Relaxed structures: P-43m Cu3TaTe4(100) on Fd-3m ZnAl2O4(100)

2 cells of Cu3TaTe4(100) on 2 of ZnAl2O4(100), with [010] along [011]; the film is strained by −3.5% and −3.5% in the plane and +2.5% along its normal. The learned potential PET-MAD placed the film on the substrate, for up to three pairs of terminations. DFT then relaxed up to 6 Å on each side of the interface, with the rest of the substrate held and the rest of the film rigid, and the same atoms of each slab alone.

The interface (36 Al, 24 Cu, 72 O, 8 Ta, 32 Te and 18 Zn atoms), relaxed in r2SCAN+rVV10:
190
Lattice="5.7 0 0 0 11.4001 0 0 0 57.6" pbc="T T F"
O 1.222 3.282 7.218
O 1.222 8.982 7.218
O 4.199 5.044 7.71
O 4.199 10.744 7.71
Al 5.586 4.091 7.799
Al 5.586 9.791 7.799
Zn 2.373 2.898 8.606
Zn 2.373 8.599 8.606
Al 4.188 5.674 9.432
Al 4.188 11.374 9.432
O 5.65 1.139 9.513
O 5.65 6.839 9.513
O 2.756 1.27 9.639
O 0.074 4.367 9.574
O 2.756 6.97 9.639
O 0.074 10.068 9.574
O 2.735 4.435 9.8
O 2.735 10.135 9.8
Al 1.321 0.015 9.859
Al 1.321 5.715 9.859
Zn 5.686 2.701 10.641
Zn 5.686 8.401 10.641
O 4.08 0.008 11.502
O 4.08 5.708 11.502
O 1.575 0.033 11.647
O 1.575 5.733 11.647
Al 2.866 1.433 11.665
Al 2.852 4.278 11.665
Al 2.866 7.133 11.665
Al 2.852 9.978 11.665
O 1.579 2.838 11.773
O 4.114 2.848 11.765
O 1.579 8.538 11.773
O 4.114 8.548 11.765
Zn 5.621 0 12.679
Zn 5.621 5.7 12.679
O 2.85 1.587 13.564
O 2.85 4.113 13.564
O 2.85 7.287 13.564
O 2.85 9.813 13.564
Al 1.425 2.85 13.678
Al 4.275 2.85 13.678
Al 1.425 8.55 13.678
Al 4.275 8.55 13.678
O 0 1.587 13.793
O 0 4.113 13.793
O 0 7.287 13.793
O 0 9.813 13.793
Zn 2.85 0 14.686
Zn 2.85 5.7 14.686
O 1.263 2.85 15.579
O 4.437 2.85 15.579
O 1.263 8.55 15.579
O 4.437 8.55 15.579
Al 0 1.425 15.693
Al 0 4.275 15.693
Al 0 7.125 15.693
Al 0 9.975 15.693
O 1.263 0 15.808
O 4.437 0 15.808
O 1.263 5.7 15.808
O 4.437 5.7 15.808
Zn 2.85 2.85 16.701
Zn 2.85 8.55 16.701
O 0 1.263 17.594
O 0 4.437 17.594
O 0 6.963 17.594
O 0 10.137 17.594
Al 1.425 0 17.709
Al 4.275 0 17.709
Al 1.425 5.7 17.709
Al 4.275 5.7 17.709
O 2.85 1.263 17.823
O 2.85 4.437 17.823
O 2.85 6.963 17.823
O 2.85 10.137 17.823
Zn 0 2.85 18.716
Zn 0 8.55 18.716
O 1.587 0 19.609
O 4.113 0 19.609
O 1.587 5.7 19.609
O 4.113 5.7 19.609
Al 2.85 1.425 19.724
Al 2.85 4.275 19.724
Al 2.85 7.125 19.724
Al 2.85 9.975 19.724
O 1.587 2.85 19.838
O 4.113 2.85 19.838
O 1.587 8.55 19.838
O 4.113 8.55 19.838
Zn 5.699 5.635 20.728
Zn 5.699 11.318 20.729
O 2.863 1.579 21.626
O 2.856 4.115 21.64
O 2.848 7.273 21.633
O 2.846 9.809 21.634
Al 1.435 2.854 21.735
Al 4.279 2.856 21.729
Al 4.263 8.556 21.741
O 0 1.577 21.751
O 5.686 7.279 21.766
Al 1.422 8.554 21.756
O 0.005 4.082 21.894
O 5.689 9.779 21.906
Zn 2.926 5.685 22.802
Zn 2.935 11.374 22.764
Al 0.024 1.313 23.545
O 1.281 2.742 23.61
Al 5.671 7.032 23.563
O 1.253 8.443 23.649
O 4.451 2.759 23.705
O 4.405 8.462 23.709
O 4.525 0.009 23.824
O 4.536 5.666 23.826
O 1.318 0.012 23.892
Al 5.692 4.218 23.899
O 1.279 5.741 23.916
Al 5.647 9.916 23.953
Zn 2.896 2.264 24.683
Zn 2.834 8.025 24.787
O 0.417 4.213 25.681
O 0.287 9.99 25.705
Al 1.502 11.178 25.748
Al 1.487 5.576 25.756
O 2.249 1.284 26.099
O 2.62 6.773 26.104
Cu 1.062 2.854 26.969
Te 5.489 6.922 27.954
Te 2.768 9.876 27.982
Te 5.309 1.199 28.176
Te 2.815 4.223 28.218
Cu 4.105 8.349 29.58
Ta 1.251 8.389 29.573
Cu 1.25 11.219 29.593
Ta 1.212 2.683 29.716
Cu 1.179 5.567 29.656
Cu 4.06 2.67 29.821
Te 2.733 6.914 31.203
Te 5.428 9.863 31.172
Te 2.681 1.128 31.286
Te 5.429 4.23 31.291
Cu 1.22 2.691 32.685
Cu 1.22 8.391 32.685
Te 5.413 1.184 34.125
Te 2.723 4.2 34.127
Te 5.413 6.884 34.125
Te 2.723 9.9 34.127
Ta 1.218 2.691 35.704
Cu 4.07 2.689 35.705
Cu 1.212 5.54 35.709
Ta 1.218 8.391 35.704
Cu 4.07 8.39 35.705
Cu 1.212 11.241 35.709
Te 2.719 1.189 37.288
Te 5.415 4.189 37.289
Te 2.719 6.889 37.288
Te 5.415 9.889 37.289
Cu 1.22 2.691 38.737
Cu 1.22 8.391 38.737
Te 5.413 1.184 40.177
Te 2.723 4.2 40.18
Te 5.413 6.884 40.177
Te 2.723 9.9 40.18
Ta 1.218 2.691 41.756
Cu 4.07 2.689 41.758
Cu 1.212 5.54 41.762
Ta 1.218 8.391 41.756
Cu 4.07 8.39 41.758
Cu 1.212 11.241 41.762
Te 2.719 1.189 43.34
Te 5.415 4.189 43.342
Te 2.719 6.889 43.34
Te 5.415 9.889 43.342
Cu 1.22 2.691 44.789
Cu 1.22 8.391 44.789
Te 5.406 1.179 46.219
Te 2.724 4.211 46.223
Te 5.402 6.883 46.208
Te 2.727 9.903 46.21
Ta 1.218 2.691 47.81
Cu 4.069 2.695 47.825
Cu 1.159 5.523 47.812
Ta 1.216 8.391 47.761
Cu 4.066 8.39 47.794
Cu 1.263 11.262 47.811
Te 2.675 1.248 49.439
Te 5.464 4.129 49.446
Te 2.76 6.823 49.366
Te 5.367 9.958 49.365
Cu 1.214 8.39 50.439

The strained slab of P-43m Cu3TaTe4(100) alone (24 Cu, 8 Ta and 32 Te atoms), relaxed in r2SCAN+rVV10:
64
Lattice="5.7 0 0 0 11.4001 0 0 0 38.4" pbc="T T F"
Cu 1.183 2.656 7.52
Te 5.426 6.912 8.499
Te 2.64 9.799 8.499
Te 5.331 1.079 8.576
Te 2.736 4.232 8.576
Cu 4.034 2.655 10.133
Cu 1.135 5.523 10.128
Ta 1.183 8.356 10.118
Cu 4.034 8.356 10.11
Cu 1.232 11.188 10.128
Ta 1.183 2.656 10.164
Te 2.698 1.151 11.72
Te 5.37 4.16 11.721
Te 2.691 6.843 11.706
Te 5.377 9.869 11.707
Cu 1.188 2.658 13.149
Cu 1.188 8.358 13.149
Te 5.381 1.151 14.589
Te 2.691 4.167 14.592
Te 5.381 6.851 14.589
Te 2.691 9.867 14.592
Ta 1.187 2.658 16.168
Cu 4.038 2.657 16.17
Cu 1.18 5.508 16.174
Ta 1.187 8.358 16.168
Cu 4.038 8.357 16.17
Cu 1.18 11.208 16.174
Te 2.687 1.156 17.752
Te 5.383 4.157 17.754
Te 2.687 6.856 17.752
Te 5.383 9.857 17.754
Cu 1.188 2.658 19.201
Cu 1.188 8.358 19.201
Te 5.381 1.151 20.642
Te 2.691 4.167 20.644
Te 5.381 6.851 20.642
Te 2.691 9.867 20.644
Ta 1.187 2.658 22.221
Cu 4.038 2.657 22.222
Cu 1.18 5.508 22.226
Ta 1.187 8.358 22.221
Cu 4.038 8.357 22.222
Cu 1.18 11.208 22.226
Te 2.687 1.156 23.804
Te 5.383 4.157 23.806
Te 2.687 6.856 23.804
Te 5.383 9.857 23.806
Cu 1.188 2.658 25.254
Cu 1.188 8.358 25.254
Te 5.374 1.146 26.684
Te 2.692 4.178 26.688
Te 5.37 6.851 26.672
Te 2.695 9.87 26.675
Ta 1.184 8.358 28.226
Ta 1.186 2.658 28.275
Cu 4.037 2.662 28.29
Cu 1.127 5.49 28.277
Cu 4.034 8.357 28.259
Cu 1.231 11.229 28.276
Te 2.728 6.79 29.831
Te 5.335 9.925 29.83
Te 2.643 1.215 29.903
Te 5.432 4.096 29.91
Cu 1.182 8.357 30.904

The interface (36 Al, 24 Cu, 72 O, 8 Ta, 32 Te and 18 Zn atoms), relaxed in r2SCAN+rVV10:
190
Lattice="5.7 0 0 0 11.4001 0 0 0 57.6" pbc="T T F"
O 1.256 3.025 6.96
O 1.256 8.725 6.96
O 4.095 4.468 7.469
O 4.095 10.168 7.469
Al 5.627 3.745 7.636
Al 5.627 9.445 7.636
Zn 2.728 3.066 8.101
Zn 2.728 8.766 8.101
O 5.605 1.133 9.138
O 5.605 6.833 9.138
Al 4.187 5.597 9.197
Al 4.187 11.297 9.197
O 2.794 1.261 9.281
O 0.087 4.39 9.294
O 2.794 6.961 9.281
O 0.087 10.09 9.294
Al 1.339 0.062 9.508
O 2.712 4.457 9.525
Al 1.339 5.763 9.508
O 2.712 10.157 9.525
Zn 5.699 2.673 10.345
Zn 5.699 8.373 10.345
O 4.083 0.008 11.201
O 4.083 5.708 11.201
O 1.557 0.072 11.312
Al 2.865 1.448 11.326
O 1.557 5.772 11.312
Al 2.865 7.148 11.326
Al 2.824 4.289 11.363
Al 2.824 9.989 11.363
O 1.567 2.847 11.471
O 4.112 2.855 11.453
O 1.567 8.547 11.471
O 4.112 8.555 11.453
Zn 5.629 0.003 12.372
Zn 5.629 5.702 12.372
O 2.85 1.587 13.253
O 2.85 4.113 13.253
O 2.85 7.287 13.253
O 2.85 9.813 13.253
Al 1.425 2.85 13.368
Al 4.275 2.85 13.368
Al 1.425 8.55 13.368
Al 4.275 8.55 13.368
O 0 1.587 13.482
O 0 4.113 13.482
O 0 7.287 13.482
O 0 9.813 13.482
Zn 2.85 0 14.375
Zn 2.85 5.7 14.375
O 1.263 2.85 15.268
O 4.437 2.85 15.268
O 1.263 8.55 15.268
O 4.437 8.55 15.268
Al 0 1.425 15.383
Al 0 4.275 15.383
Al 0 7.125 15.383
Al 0 9.975 15.383
O 1.263 0 15.497
O 4.437 0 15.497
O 1.263 5.7 15.497
O 4.437 5.7 15.497
Zn 2.85 2.85 16.391
Zn 2.85 8.55 16.391
O 0 1.263 17.284
O 0 4.437 17.284
O 0 6.963 17.284
O 0 10.137 17.284
Al 1.425 0 17.398
Al 4.275 0 17.398
Al 1.425 5.7 17.398
Al 4.275 5.7 17.398
O 2.85 1.263 17.513
O 2.85 4.437 17.513
O 2.85 6.963 17.513
O 2.85 10.137 17.513
Zn 0 2.85 18.406
Zn 0 8.55 18.406
O 1.587 0 19.299
O 4.113 0 19.299
O 1.587 5.7 19.299
O 4.113 5.7 19.299
Al 2.85 1.425 19.413
Al 2.85 4.275 19.413
Al 2.85 7.125 19.413
Al 2.85 9.975 19.413
O 1.587 2.85 19.528
O 4.113 2.85 19.528
O 1.587 8.55 19.528
O 4.113 8.55 19.528
Zn 5.695 0.002 20.401
Zn 5.698 5.713 20.391
O 2.848 1.564 21.343
O 2.856 4.105 21.314
O 2.856 7.294 21.318
O 2.852 9.83 21.34
Al 1.435 2.842 21.42
Al 4.272 2.809 21.435
O 0.036 1.604 21.489
O 5.667 4.135 21.52
O 0.011 7.272 21.543
Al 1.443 8.575 21.459
Al 4.27 8.564 21.454
O 0.015 9.8 21.488
Zn 2.864 5.702 22.334
Zn 2.861 11.364 22.611
O 1.245 2.876 23.292
Al 5.662 10.014 23.343
O 4.582 0.054 23.376
Al 0.05 1.4 23.373
O 4.477 2.828 23.379
Al 5.69 4.296 23.362
Al 0.042 7.144 23.397
O 1.24 8.586 23.369
O 4.469 8.553 23.382
O 1.274 5.659 23.631
O 4.436 5.738 23.666
O 1.23 11.355 23.791
Zn 2.854 2.666 24.531
Al 2.85 5.705 24.941
Zn 2.913 8.761 24.853
O 3.259 10.433 25.478
Al 1.932 0.043 25.648
O 3.127 4.194 25.587
O 2.488 7.172 25.612
O 1.713 1.729 25.729
Cu 2.223 3.288 27.171
Te 0.864 10.713 28.139
Te 3.838 7.765 28.216
Te 0.812 5.008 28.288
Te 3.973 1.967 28.371
Cu 2.354 0.633 29.814
Cu 2.399 6.363 29.799
Ta 2.388 9.225 29.784
Cu 5.216 9.19 29.805
Ta 2.378 3.508 29.862
Cu 5.237 3.526 29.939
Te 0.894 1.976 31.447
Te 3.863 5.047 31.445
Te 0.891 7.724 31.376
Te 3.888 10.712 31.397
Cu 2.389 3.507 32.858
Cu 2.389 9.207 32.858
Te 3.893 1.998 34.301
Te 0.883 5.014 34.298
Te 3.893 7.698 34.301
Te 0.883 10.714 34.298
Cu 2.382 0.658 35.883
Ta 2.389 3.507 35.877
Cu 5.24 3.508 35.878
Cu 2.382 6.358 35.883
Ta 2.389 9.207 35.877
Cu 5.24 9.209 35.878
Te 0.885 2.009 37.463
Te 3.889 5.009 37.461
Te 0.885 7.709 37.463
Te 3.889 10.709 37.461
Cu 2.389 3.507 38.91
Cu 2.389 9.207 38.91
Te 3.893 1.998 40.353
Te 0.883 5.014 40.35
Te 3.893 7.698 40.353
Te 0.883 10.714 40.35
Cu 2.382 0.658 41.935
Ta 2.389 3.507 41.929
Cu 5.24 3.508 41.931
Cu 2.382 6.358 41.935
Ta 2.389 9.207 41.929
Cu 5.24 9.209 41.931
Te 0.885 2.009 43.515
Te 3.889 5.009 43.513
Te 0.885 7.709 43.515
Te 3.889 10.709 43.513
Cu 2.389 3.507 44.962
Cu 2.389 9.207 44.962
Te 3.894 1.987 46.396
Te 0.876 5.019 46.393
Te 3.897 7.695 46.383
Te 0.873 10.715 46.381
Ta 2.386 9.207 47.935
Cu 2.329 0.675 47.985
Ta 2.388 3.507 47.983
Cu 5.239 3.503 47.999
Cu 2.433 6.337 47.984
Cu 5.236 9.208 47.967
Te 0.837 7.641 49.538
Te 3.93 10.775 49.539
Te 0.934 2.069 49.619
Te 3.845 4.95 49.612
Cu 2.384 9.208 50.612
